Relaxed structures from a DFT study of Ti on Si's site next to a vacancy of N in Si3N4 (P63/m); on the N site with 3 Si at a mean 1.73 Å

They can include metastable forms, forms that only their symmetry keeps from distorting, and reference structures, such as a clean host or a free molecule. Many lattices were held, and may come from another functional. Learned potentials proposed many of the starting structures, and made any amorphous part.

A supercell with the defect (95 N, 71 Si and 1 Ti atoms, net moment 1 μB), relaxed in HSE06:
167
Lattice="0 -13.173 0 11.4082 -6.5865 0 -3.8027 6.5865 11.6245" pbc="T T T"
N 8.621 -15.347 0.726
Si 5.344 -14.712 0.727
Si 2.472 -14.29 0.724
Si 10.025 -14.328 0.727
N 5.194 -12.97 0.728
N 1.375 -11.196 0.723
N 8.968 -11.206 0.729
Si -0.215 -10.495 0.721
Si 7.389 -10.492 0.731
N 0 -8.779 0.726
N 4.823 -8.753 0.727
N 7.608 -8.777 0.726
Si 1.591 -8.098 0.726
Si 9.201 -8.102 0.725
Si 6.227 -7.728 0.726
N 1.412 -6.374 0.726
N 9.009 -6.378 0.723
N 5.208 -4.577 0.726
Ti 3.477 -3.582 0.725
N 1.085 -2.216 0.725
N 10.389 -17.587 2.171
Si 7.811 -15.848 2.175
N 6.224 -15.13 2.175
N 2.4 -13.363 2.18
N 9.995 -13.38 2.18
Si 5.18 -12.015 2.181
Si 9.805 -11.655 2.18
Si 2.214 -11.633 2.175
N 3.805 -10.968 2.177
N 6.583 -10.996 2.182
Si 4.016 -9.25 2.18
N 2.425 -8.556 2.181
N 10.052 -8.548 2.17
N 6.197 -6.785 2.181
Si 1.368 -5.436 2.195
Si 8.979 -5.428 2.177
Si 6.001 -5.053 2.163
N -0.016 -4.396 2.178
N 7.606 -4.385 2.194
Si 0.222 -2.689 2.183
N 2.715 -4.384 2.286
N 3.802 -2.202 3.543
N 8.615 -15.34 3.63
Si 5.398 -14.687 3.627
Si 10.025 -14.328 3.632
N 5.208 -12.965 3.634
N 1.375 -11.203 3.628
N 8.975 -11.205 3.635
Si -0.214 -10.503 3.621
Si 7.393 -10.495 3.634
N -0.006 -8.788 3.634
N 4.823 -8.756 3.635
N 7.61 -8.78 3.627
Si 1.585 -8.113 3.637
Si 9.204 -8.106 3.626
Si 6.229 -7.734 3.631
N 1.391 -6.394 3.647
N 9.016 -6.382 3.627
N 5.178 -4.621 3.643
N 1.014 -2.166 3.635
Si 2.417 -1.155 3.624
Si 3.589 -3.933 3.668
Si 5.184 -12.016 5.087
Si 2.217 -11.655 5.078
N 3.806 -10.976 5.081
N 6.586 -10.996 5.087
Si 4.014 -9.259 5.087
N 2.425 -8.561 5.09
N -1.407 -6.793 5.087
N 6.201 -6.793 5.09
Si 1.382 -5.434 5.092
Si 8.985 -5.434 5.08
Si -1.591 -5.067 5.085
Si 6.016 -5.069 5.089
N 0.002 -4.39 5.085
N 2.786 -4.413 5.123
N 7.607 -4.39 5.09
Si 0.21 -2.674 5.087
Si 7.813 -2.675 5.081
N -1.376 -1.973 5.082
N 6.223 -1.972 5.081
N 2.405 -0.211 5.077
N -1.019 2.172 5.07
N 8.619 -15.343 6.534
N 5.213 -12.968 6.537
N 1.38 -11.209 6.527
N 8.98 -11.209 6.539
Si -0.205 -10.505 6.515
Si 7.395 -10.501 6.54
N 4.817 -8.758 6.542
N 7.604 -8.785 6.539
Si 1.591 -8.107 6.542
Si 9.195 -8.108 6.535
Si -1.382 -7.744 6.538
Si 6.225 -7.742 6.541
N 1.408 -6.383 6.546
N 9.013 -6.385 6.531
N 5.184 -4.617 6.548
N 1.017 -2.171 6.538
N 3.804 -2.198 6.522
Si 5.394 -1.519 6.537
Si 2.423 -1.157 6.535
N 0 -8.786 6.552
Si 3.598 -3.916 6.559
Si 5.182 -12.019 7.991
N 3.803 -10.977 7.985
N 6.586 -11.001 7.99
Si 4.01 -9.262 7.995
N 2.419 -8.56 7.998
N -1.4 -6.797 7.994
N 6.197 -6.793 7.995
Si 1.381 -5.429 7.995
Si -1.588 -5.068 7.991
Si 6.018 -5.068 7.999
N 0.001 -4.389 7.992
N 2.784 -4.409 8.006
N 7.609 -4.39 7.996
Si 0.211 -2.672 7.992
Si 7.815 -2.675 7.987
N -1.377 -1.975 7.988
N 6.23 -1.971 7.99
N 2.402 -0.208 7.986
Si -2.421 1.151 7.984
Si 2.214 1.517 7.987
N -1.016 2.173 7.953
Si 7.39 -10.502 9.443
N 4.812 -8.755 9.447
N 7.599 -8.788 9.445
Si -1.386 -7.741 9.449
Si 6.222 -7.742 9.447
N 1.404 -6.378 9.447
N -2.429 -4.616 9.441
N 5.175 -4.617 9.449
N 1.021 -2.169 9.443
N 3.809 -2.194 9.448
Si -2.218 -1.527 9.44
Si 5.402 -1.518 9.447
Si 2.426 -1.148 9.446
N -2.411 0.192 9.431
N 5.214 0.205 9.443
N 1.374 1.964 9.432
Si -0.214 2.654 9.408
N -2.789 4.421 9.439
N -0.001 -8.789 9.531
Si 1.594 -8.1 9.452
Si 3.592 -3.909 9.455
N -1.088 2.203 10.79
Si 5.176 -12.014 10.895
N 3.803 -10.972 10.881
N 6.586 -11.001 10.896
Si 4.008 -9.261 10.902
N 2.42 -8.544 10.903
N -1.404 -6.777 10.892
N 6.193 -6.793 10.9
Si 1.377 -5.428 10.9
Si 6.003 -5.069 10.903
Si -1.589 -5.046 10.895
N 0.002 -4.381 10.897
N 2.78 -4.409 10.904
N 7.591 -4.395 10.903
Si 0.213 -2.663 10.898
Si 7.828 -2.689 10.892
N -1.378 -1.969 10.896
N 6.249 -1.961 10.903
N 2.396 -0.199 10.895
Si -2.434 1.15 10.882
Si 2.198 1.533 10.913
